Relaxed structures from a DFT study of gaseous PH2(NEt2); name: (diethylamino)phosphine

They can include metastable forms and fragments. An ion may have rearranged or come apart. Learned potentials proposed many of the starting structures.

The neutral form of PH2(NEt2) (4 C, 12 H, 1 N and 1 P atoms, singlet), relaxed in ωB97X-D3(BJ):
18
pbc="F F F"
P 1.345 1.407 0.517
H 0.553 2.32 -0.252
H 2.333 1.3 -0.495
C 0.844 -0.467 -2.142
C -0.126 -0.382 -0.971
N 0.522 -0.064 0.3
C -0.181 -0.553 1.488
C -1.533 0.112 1.75
H 1.288 0.512 -2.377
H 1.662 -1.17 -1.918
H 0.317 -0.818 -3.043
H -0.925 0.351 -1.206
H -0.623 -1.359 -0.846
H 0.481 -0.398 2.354
H -0.313 -1.644 1.379
H -2.234 -0.051 0.916
H -1.997 -0.294 2.662
H -1.412 1.199 1.885

The cation of PH2(NEt2) (4 C, 12 H, 1 N and 1 P atoms, charge +1, doublet), relaxed in ωB97X-D3(BJ):
18
pbc="F F F"
P 0.739 2.036 0.254
H 1.351 2.284 -0.992
H 1.833 1.882 1.134
C 0.659 -0.878 -1.966
C -0.335 0.016 -1.227
N 0.227 0.458 0.062
C 0.041 -0.411 1.235
C -1.339 -0.236 1.869
H 1.59 -0.337 -2.192
H 0.906 -1.778 -1.384
H 0.209 -1.201 -2.915
H -0.581 0.908 -1.822
H -1.275 -0.514 -1.017
H 0.84 -0.185 1.957
H 0.189 -1.443 0.883
H -2.147 -0.462 1.158
H -1.432 -0.929 2.717
H -1.475 0.789 2.245

The neutral form of PH(NEt2) (4 C, 11 H, 1 N and 1 P atoms, doublet), relaxed in ωB97X-D3(BJ):
17
pbc="F F F"
P -1.286 1.172 -1.606
H -2.499 1.081 -0.868
C -0.614 0.977 1.859
C -0.807 -0.12 0.815
N -0.362 0.281 -0.514
C 1.036 0.027 -0.846
C 1.291 -1.415 -1.277
H -0.944 0.635 2.853
H -1.197 1.871 1.588
H 0.444 1.273 1.933
H -0.254 -1.028 1.11
H -1.868 -0.407 0.757
H 1.668 0.289 0.022
H 1.325 0.715 -1.657
H 0.696 -1.655 -2.172
H 1.016 -2.127 -0.484
H 2.356 -1.568 -1.514

The cation of PH(NEt2) (4 C, 11 H, 1 N and 1 P atoms, charge +1, singlet), relaxed in ωB97X-D3(BJ):
17
pbc="F F F"
P -0.184 -1.307 1.589
H 0.175 -2.524 0.944
C -0.833 1.547 1.709
C -0.666 0.997 0.307
N -0.294 -0.443 0.249
C -0.008 -0.942 -1.126
C 1.446 -0.704 -1.513
H -1.643 1.043 2.26
H -1.1 2.611 1.635
H 0.097 1.477 2.295
H 0.12 1.536 -0.245
H -1.597 1.089 -0.275
H -0.698 -0.413 -1.8
H -0.26 -2.01 -1.154
H 1.714 0.362 -1.478
H 2.127 -1.264 -0.854
H 1.603 -1.056 -2.543

The anion of PH(NEt2) (4 C, 11 H, 1 N and 1 P atoms, charge -1, singlet), relaxed in ωB97X-D3(BJ):
17
pbc="F F F"
P 0.953 1.458 1.05
H -0.091 2.404 0.693
C 1.572 0.248 -1.923
C 0.193 0.207 -1.275
N 0.245 0.064 0.173
C -1.034 -0.405 0.688
C -0.934 -1.002 2.088
H 2.116 -0.691 -1.725
H 2.153 1.077 -1.492
H 1.488 0.386 -3.017
H -0.377 1.122 -1.567
H -0.367 -0.655 -1.695
H -1.79 0.417 0.693
H -1.427 -1.184 0.001
H -0.263 -1.877 2.083
H -1.928 -1.318 2.452
H -0.512 -0.252 2.774
